Relaxed structures: I4/mmm Th2N2Te(102) on F-43m GaAs(100)

2 cells of Th2N2Te(102) on 8 of GaAs(100), with [010] along [01-1]; the film is strained by +3.5% and −2.5% in the plane and −0.5% along its normal. The learned potential PET-MAD placed the film on the substrate, for up to three pairs of terminations. DFT then relaxed up to 6 Å on each side of the interface, with the rest of the substrate held and the rest of the film rigid, and the same atoms of each slab alone.

The interface (64 As, 64 Ga, 44 N, 22 Te and 44 Th atoms), relaxed in r2SCAN+rVV10:
238
Lattice="0 7.9899 0 -15.9798 0 0 0 0 53.76" pbc="T T F"
Ga -7.989 -0.001 6.617
Ga 0.001 -0.001 6.617
Ga -11.984 3.994 6.617
Ga -3.994 3.994 6.617
As -11.988 1.708 6.711
As -3.998 1.708 6.711
As -7.996 2.286 6.712
As -0.006 2.286 6.712
As -7.993 5.703 6.711
As -0.003 5.703 6.711
As -11.991 6.281 6.712
As -4.001 6.281 6.712
Ga -13.986 1.995 8.219
Ga -9.992 1.996 8.218
Ga -5.996 1.995 8.219
Ga -2.002 1.996 8.218
Ga -13.987 5.991 8.218
Ga -9.991 5.99 8.219
Ga -5.997 5.991 8.218
Ga -2.001 5.99 8.219
As -13.981 3.991 9.666
As -9.99 3.992 9.667
As -5.991 3.991 9.666
As -2 3.992 9.667
As -13.985 7.987 9.667
As -9.986 7.986 9.666
As -5.995 7.987 9.667
As -1.996 7.986 9.666
Ga -11.985 0 11.074
Ga -7.99 0 11.074
Ga -3.995 0 11.074
Ga 0 0 11.074
Ga -11.985 3.995 11.074
Ga -7.99 3.995 11.074
Ga -3.995 3.995 11.074
Ga 0 3.995 11.074
As -11.985 1.998 12.487
As -7.99 1.998 12.487
As -3.995 1.998 12.487
As 0 1.998 12.487
As -11.985 5.992 12.487
As -7.99 5.992 12.487
As -3.995 5.992 12.487
As 0 5.992 12.487
Ga -13.982 1.998 13.899
Ga -9.987 1.998 13.899
Ga -5.992 1.998 13.899
Ga -1.998 1.998 13.899
Ga -13.982 5.992 13.899
Ga -9.987 5.992 13.899
Ga -5.992 5.992 13.899
Ga -1.998 5.992 13.899
As -13.982 0 15.312
As -9.987 0 15.312
As -5.992 0 15.312
As -1.998 0 15.312
As -13.982 3.995 15.312
As -9.987 3.995 15.312
As -5.992 3.995 15.312
As -1.998 3.995 15.312
Ga -11.985 0 16.724
Ga -7.99 0 16.724
Ga -3.995 0 16.724
Ga 0 0 16.724
Ga -11.985 3.995 16.724
Ga -7.99 3.995 16.724
Ga -3.995 3.995 16.724
Ga 0 3.995 16.724
As -11.985 1.998 18.136
As -7.99 1.998 18.136
As -3.995 1.998 18.136
As 0 1.998 18.136
As -11.985 5.992 18.136
As -7.99 5.992 18.136
As -3.995 5.992 18.136
As 0 5.992 18.136
Ga -13.982 1.998 19.549
Ga -9.987 1.998 19.549
Ga -5.992 1.998 19.549
Ga -1.998 1.998 19.549
Ga -13.982 5.992 19.549
Ga -9.987 5.992 19.549
Ga -5.992 5.992 19.549
Ga -1.998 5.992 19.549
As -13.982 0 20.961
As -9.987 0 20.961
As -5.992 0 20.961
As -1.998 0 20.961
As -13.982 3.995 20.961
As -9.987 3.995 20.961
As -5.992 3.995 20.961
As -1.998 3.995 20.961
Ga -4.01 4.013 22.327
Ga -3.998 7.985 22.332
Ga -11.975 3.943 22.424
Ga -15.969 3.999 22.381
Ga -8.008 4 22.367
Ga -11.968 7.939 22.42
Ga -8 7.945 22.409
Ga -15.959 7.965 22.368
As -4.053 2.011 23.676
As -3.986 5.995 23.734
As -15.932 1.974 23.761
As -8.065 2.007 23.765
As -15.861 5.987 23.802
As -11.98 1.931 23.868
As -11.917 5.929 23.875
As -7.998 5.932 23.859
Ga -2.035 2.118 24.997
Ga -6.045 1.903 25.099
Ga -1.949 6.186 25.052
Ga -5.931 5.994 25.208
Ga -14.004 1.793 25.297
Ga -9.975 1.959 25.334
Ga -13.883 5.872 25.342
Ga -9.959 6.032 25.401
As -2.016 4.14 26.409
As -2.197 0.199 26.454
As -5.553 3.851 26.635
As -6.605 7.936 26.554
As -13.678 3.746 26.746
As -14.26 7.77 26.808
As -9.798 0.045 26.899
As -10.104 3.972 26.961
Ga -7.795 3.833 27.161
Ga -4.561 0.498 27.417
Ga -12.063 0.443 27.49
Ga -15.922 3.652 27.533
Th -3.235 3.06 28.909
Th -2.656 6.878 29.036
N -4.034 0.891 29.216
N -12.149 1.078 29.307
Te -0.208 1.506 29.43
N -3.855 5.097 29.496
N -12.211 5.193 29.59
Te -15.95 5.252 29.75
Th -13.052 3.165 29.914
Th -13.14 7.091 30.185
Th -9.992 1.091 30.541
Th -10.079 5.122 30.539
N -11.053 3.073 31.075
Te -7.159 3.088 31.122
N -3.191 2.988 31.198
Te -7.155 7.067 31.241
N -3.033 7.077 31.232
N -11.073 7.151 31.175
Th -4.157 0.997 31.753
Th -4.156 5.061 31.759
Th -1.073 3.063 32.295
Th -1.003 7.074 32.365
Te -13.976 1.101 32.838
N -9.948 1.107 32.857
N -2.059 1.066 32.944
Te -13.89 5.081 32.936
N -9.983 5.088 32.856
N -2.051 5.068 32.931
Th -10.935 3.09 33.511
Th -10.935 7.099 33.55
Th -7.864 1.089 33.982
Th -7.877 5.083 33.979
N -8.893 3.088 34.645
Te -4.874 3.075 34.636
N -0.859 3.082 34.62
N -8.893 7.083 34.645
Te -4.874 7.07 34.636
N -0.859 7.077 34.62
Th -1.843 1.07 35.275
Th -1.843 5.065 35.275
Th -14.77 3.109 35.716
Th -14.77 7.104 35.716
N -7.724 1.085 36.347
N -7.724 5.08 36.347
N -15.758 1.091 36.373
Te -11.739 1.077 36.363
N -15.758 5.085 36.373
Te -11.739 5.072 36.363
Th -8.708 3.068 37.002
Th -8.708 7.062 37.002
Th -5.655 1.111 37.444
Th -5.655 5.106 37.444
N -14.589 3.082 38.074
N -6.644 3.088 38.1
Te -2.624 3.075 38.09
N -14.589 7.077 38.074
N -6.644 7.083 38.1
Te -2.624 7.07 38.09
Th -15.573 1.07 38.729
Th -15.573 5.065 38.729
Th -12.521 3.109 39.171
Th -12.521 7.104 39.171
N -13.509 1.091 39.827
Te -9.489 1.077 39.818
N -5.474 1.085 39.801
N -13.509 5.085 39.827
Te -9.489 5.072 39.818
N -5.474 5.08 39.801
Th -6.458 3.068 40.456
Th -6.458 7.062 40.456
Th -3.406 1.111 40.898
Th -3.406 5.106 40.898
N -12.339 3.082 41.529
Te -0.374 3.075 41.545
N -12.339 7.077 41.529
Te -0.374 7.07 41.545
N -4.394 3.088 41.554
N -4.394 7.083 41.554
Th -13.373 1.092 42.172
Th -13.373 5.087 42.172
Th -10.288 3.083 42.543
Th -10.288 7.078 42.543
N -11.239 1.089 43.237
N -11.239 5.084 43.237
Te -7.251 1.073 43.271
N -3.22 1.096 43.258
Te -7.251 5.068 43.271
N -3.22 5.09 43.258
Th -4.288 3.099 43.843
Th -4.288 7.094 43.843
Th -1.174 1.095 44.477
Th -1.174 5.09 44.477
N -10.155 3.083 44.912
N -10.155 7.079 44.912
Te -14.035 3.084 44.952
N -2.21 3.094 45.018
Te -14.035 7.079 44.952
N -2.21 7.089 45.018
Th -11.155 1.09 45.492
Th -11.155 5.085 45.492
Th -8.16 3.085 46.064
Th -8.16 7.08 46.064
N -9.069 1.086 46.637
N -9.069 5.081 46.637
Te -5.112 1.095 46.686
Te -5.112 5.09 46.686
N -1.455 1.097 46.857
N -1.455 5.091 46.857
Th -2.403 3.099 47.182
Th -2.403 7.094 47.182

The strained slab of I4/mmm Th2N2Te(102) alone (44 N, 22 Te and 44 Th atoms), relaxed in r2SCAN+rVV10:
110
Lattice="0 7.9899 0 -15.9798 0 0 0 0 32" pbc="T T F"
Th -2.871 2.969 6.875
Th -2.871 6.964 6.875
N -3.821 0.972 7.239
N -3.821 4.967 7.239
Te -0.176 0.972 7.402
Te -0.176 4.967 7.402
N -12.172 0.98 7.46
N -12.172 4.975 7.46
Th -13.097 2.978 8.034
Th -13.097 6.973 8.034
Th -10.098 0.98 8.583
Th -10.098 4.975 8.583
Te -7.202 2.976 9.122
N -3.071 2.969 9.065
Te -7.202 6.971 9.122
N -3.071 6.964 9.065
N -11.111 2.977 9.162
N -11.111 6.972 9.162
Th -4.12 0.972 9.59
Th -4.12 4.967 9.591
Th -1.004 2.968 10.216
Th -1.004 6.963 10.217
Te -13.971 0.981 10.804
N -2.052 0.972 10.827
Te -13.971 4.976 10.804
N -2.052 4.967 10.827
N -10.008 0.98 10.855
N -10.008 4.974 10.855
Th -10.968 2.977 11.536
Th -10.968 6.972 11.536
Th -7.871 0.978 11.902
Th -7.871 4.973 11.902
N -0.863 2.974 12.534
N -0.863 6.969 12.534
N -8.897 2.98 12.56
Te -4.878 2.967 12.55
N -8.897 6.975 12.56
Te -4.878 6.962 12.55
Th -1.847 0.962 13.19
Th -1.847 4.957 13.19
Th -14.774 3.001 13.631
Th -14.774 6.996 13.631
N -15.762 0.983 14.287
Te -11.743 0.97 14.278
N -7.728 0.977 14.262
N -15.762 4.978 14.287
Te -11.743 4.964 14.278
N -7.728 4.972 14.262
Th -8.712 2.96 14.917
Th -8.712 6.955 14.917
Th -5.66 1.003 15.358
Th -5.66 4.998 15.358
N -14.593 2.974 15.989
N -6.648 2.98 16.015
Te -2.628 2.967 16.005
N -14.593 6.969 15.989
N -6.648 6.975 16.015
Te -2.628 6.962 16.005
Th -15.577 0.962 16.644
Th -15.577 4.957 16.644
Th -12.524 3.001 17.085
Th -12.524 6.996 17.085
N -13.513 0.983 17.742
Te -9.493 0.97 17.732
N -5.478 0.977 17.716
N -13.513 4.978 17.742
Te -9.493 4.964 17.732
N -5.478 4.972 17.716
Th -6.462 2.96 18.371
Th -6.462 6.955 18.371
Th -3.41 1.003 18.813
Th -3.41 4.998 18.813
N -12.343 2.974 19.443
N -12.343 6.969 19.443
N -4.398 2.98 19.469
Te -0.378 2.967 19.459
N -4.398 6.975 19.469
Te -0.378 6.962 19.459
Th -13.377 0.984 20.087
Th -13.377 4.979 20.087
Th -10.292 2.975 20.457
Th -10.292 6.97 20.457
N -11.243 0.981 21.151
Te -7.255 0.965 21.185
N -3.224 0.988 21.172
N -11.243 4.976 21.151
Te -7.255 4.96 21.185
N -3.224 4.983 21.172
Th -4.292 2.991 21.758
Th -4.292 6.986 21.758
Th -1.178 0.987 22.392
Th -1.178 4.982 22.392
N -10.159 2.976 22.826
N -10.159 6.971 22.826
Te -14.039 2.976 22.867
N -2.214 2.986 22.933
Te -14.039 6.971 22.867
N -2.214 6.981 22.933
Th -11.159 0.982 23.407
Th -11.159 4.977 23.407
Th -8.164 2.977 23.979
Th -8.164 6.972 23.979
N -9.073 0.978 24.552
Te -5.116 0.987 24.601
N -9.073 4.973 24.552
Te -5.116 4.982 24.601
N -1.459 0.989 24.772
N -1.459 4.984 24.772
Th -2.407 2.991 25.097
Th -2.407 6.986 25.097

The interface (64 As, 64 Ga, 44 N, 22 Te and 44 Th atoms), relaxed in r2SCAN+rVV10:
238
Lattice="0 7.9899 0 -15.9798 0 0 0 0 56" pbc="T T F"
As -11.982 1.977 6.74
As -3.993 1.977 6.74
As -15.977 5.972 6.74
As -7.987 5.972 6.74
Ga -13.483 1.994 8.525
Ga -10.49 1.994 8.532
Ga -5.493 1.994 8.525
Ga -2.501 1.994 8.532
Ga -14.485 5.989 8.532
Ga -9.488 5.989 8.525
Ga -6.496 5.989 8.532
Ga -1.498 5.989 8.525
As -13.981 3.991 9.853
As -9.988 3.994 9.852
As -5.991 3.991 9.853
As -1.998 3.994 9.852
As -13.983 7.989 9.852
As -9.986 7.986 9.853
As -5.993 7.989 9.852
As -1.997 7.986 9.853
Ga -7.99 0.022 11.285
Ga 0 0.022 11.285
Ga -11.985 4.017 11.285
Ga -7.991 3.974 11.284
Ga -3.995 4.017 11.285
Ga -0.001 3.974 11.284
Ga -11.986 7.969 11.284
Ga -3.996 7.969 11.284
As -11.985 1.998 12.7
As -7.99 1.998 12.7
As -3.995 1.998 12.7
As 0 1.998 12.7
As -11.985 5.992 12.7
As -7.99 5.992 12.7
As -3.995 5.992 12.7
As 0 5.992 12.7
Ga -13.982 1.998 14.112
Ga -9.987 1.998 14.112
Ga -5.992 1.998 14.112
Ga -1.998 1.998 14.112
Ga -13.982 5.992 14.112
Ga -9.987 5.992 14.112
Ga -5.992 5.992 14.112
Ga -1.998 5.992 14.112
As -13.982 0 15.525
As -9.987 0 15.525
As -5.992 0 15.525
As -1.998 0 15.525
As -13.982 3.995 15.525
As -9.987 3.995 15.525
As -5.992 3.995 15.525
As -1.998 3.995 15.525
Ga -11.985 0 16.937
Ga -7.99 0 16.937
Ga -3.995 0 16.937
Ga 0 0 16.937
Ga -11.985 3.995 16.937
Ga -7.99 3.995 16.937
Ga -3.995 3.995 16.937
Ga 0 3.995 16.937
As -11.985 1.998 18.349
As -7.99 1.998 18.349
As -3.995 1.998 18.349
As 0 1.998 18.349
As -11.985 5.992 18.349
As -7.99 5.992 18.349
As -3.995 5.992 18.349
As 0 5.992 18.349
Ga -13.982 1.998 19.762
Ga -9.987 1.998 19.762
Ga -5.992 1.998 19.762
Ga -1.998 1.998 19.762
Ga -13.982 5.992 19.762
Ga -9.987 5.992 19.762
Ga -5.992 5.992 19.762
Ga -1.998 5.992 19.762
As -13.982 0 21.174
As -9.987 0 21.174
As -5.992 0 21.174
As -1.998 0 21.174
As -13.982 3.995 21.174
As -9.987 3.995 21.174
As -5.992 3.995 21.174
As -1.998 3.995 21.174
Ga -11.985 0 22.587
Ga -7.99 0 22.587
Ga -3.995 0 22.587
Ga 0 0 22.587
Ga -11.985 3.995 22.587
Ga -7.99 3.995 22.587
Ga -3.995 3.995 22.587
Ga 0 3.995 22.587
As -11.923 1.988 24.029
As -8.11 1.991 23.986
As -4.014 1.991 24.003
As -0.018 1.989 23.975
As -11.9 5.99 24.038
As -8.035 6.014 24.001
As -3.881 6.014 23.986
As -0.016 5.978 23.99
Ga -5.942 6.134 25.233
Ga -13.971 1.976 25.326
Ga -6.1 2.072 25.299
Ga -13.974 5.958 25.318
Ga -1.998 1.969 25.407
Ga -1.927 5.896 25.526
Ga -9.997 2.056 25.616
Ga -9.933 5.928 25.62
As -6.007 4.13 26.502
As -6.012 0.118 26.736
As -14.027 3.963 26.723
As -13.942 7.957 26.716
As -1.866 7.981 26.896
As -1.999 3.848 26.992
As -9.844 0.002 27.116
As -9.806 3.964 27.15
Ga -3.996 7.562 27.916
Ga -12.026 4.443 27.996
Ga -4.218 3.93 28.123
Ga -12.021 7.436 28.117
Ga -15.795 0.402 28.229
Ga -15.884 3.429 28.204
Ga -7.656 7.331 28.425
Ga -6.976 4.984 28.623
As -4.612 5.9 29.424
As -6.294 2.826 29.523
As -14.926 1.945 29.812
As -12.656 5.893 29.782
Th -9.674 5.921 30.827
Th -9.34 1.873 30.877
Te -6.814 7.786 31.111
N -10.174 3.84 31.405
N -10.322 7.968 31.406
N -2.081 3.873 31.458
N -2.092 7.859 31.45
Te -5.791 3.689 31.93
Th -2.967 1.871 31.986
Th -2.998 5.856 32.068
Th -0.012 3.855 32.551
Th -0.014 7.885 32.551
N -9.185 1.879 33.126
N -9.288 5.898 33.111
Te -13.162 1.889 33.248
N -1.053 1.874 33.164
Te -13.16 5.874 33.239
N -0.993 5.873 33.15
Th -10.255 3.873 33.726
Th -10.287 7.9 33.744
Th -7.196 5.884 34.235
Th -7.151 1.856 34.273
Te -4.178 7.913 34.622
N -8.122 3.886 34.882
Te -3.931 3.936 34.919
N -0.001 3.872 34.876
N -8.146 7.859 34.902
N -0.008 7.88 34.876
Th -0.981 1.886 35.53
Th -0.968 5.871 35.517
Th -13.894 3.877 35.966
Th -13.9 7.878 35.965
N -14.927 1.888 36.616
Te -10.908 1.875 36.606
N -6.892 1.882 36.59
N -14.927 5.883 36.616
Te -10.908 5.87 36.606
N -6.892 5.877 36.59
Th -7.877 3.865 37.245
Th -7.877 7.86 37.245
Th -4.824 1.909 37.687
Th -4.824 5.904 37.687
N -13.757 3.88 38.317
N -5.812 3.886 38.343
Te -1.793 3.872 38.333
N -13.757 7.875 38.317
N -5.812 7.881 38.343
Te -1.793 7.867 38.333
Th -14.742 1.868 38.972
Th -14.742 5.863 38.972
Th -11.689 3.906 39.414
Th -11.689 7.901 39.414
N -4.643 1.882 40.044
N -4.643 5.877 40.044
N -12.677 1.888 40.07
Te -8.658 1.875 40.06
N -12.677 5.883 40.07
Te -8.658 5.87 40.06
Th -5.627 3.865 40.699
Th -5.627 7.86 40.699
Th -2.574 1.909 41.141
Th -2.574 5.904 41.141
Te -15.523 3.872 41.788
N -11.508 3.88 41.771
N -3.562 3.886 41.797
Te -15.523 7.867 41.788
N -11.508 7.875 41.771
N -3.562 7.881 41.797
Th -12.492 1.868 42.426
Th -12.492 5.863 42.426
Th -9.439 3.906 42.868
Th -9.439 7.901 42.868
N -10.428 1.888 43.524
Te -6.408 1.875 43.515
N -2.393 1.882 43.499
N -10.428 5.883 43.524
Te -6.408 5.87 43.515
N -2.393 5.877 43.499
Th -3.427 3.887 44.142
Th -3.427 7.882 44.142
Th -0.341 1.883 44.513
Th -0.341 5.878 44.513
Te -13.284 3.868 45.241
N -9.254 3.891 45.228
N -1.293 3.884 45.207
Te -13.284 7.863 45.241
N -9.254 7.886 45.228
N -1.293 7.878 45.207
Th -10.321 1.899 45.813
Th -10.321 5.894 45.813
Th -7.207 3.89 46.447
Th -7.207 7.885 46.447
Te -4.089 1.884 46.922
N -0.208 1.884 46.882
Te -4.089 5.879 46.922
N -0.208 5.879 46.882
N -8.243 1.894 46.988
N -8.243 5.889 46.988
Th -1.209 3.885 47.462
Th -1.209 7.88 47.462
Th -14.194 1.885 48.034
Th -14.194 5.88 48.034
N -15.102 3.881 48.608
N -15.102 7.876 48.608
Te -11.145 3.89 48.656
Te -11.145 7.885 48.656
N -7.489 3.892 48.827
N -7.489 7.887 48.827
Th -8.436 1.899 49.153
Th -8.436 5.894 49.153
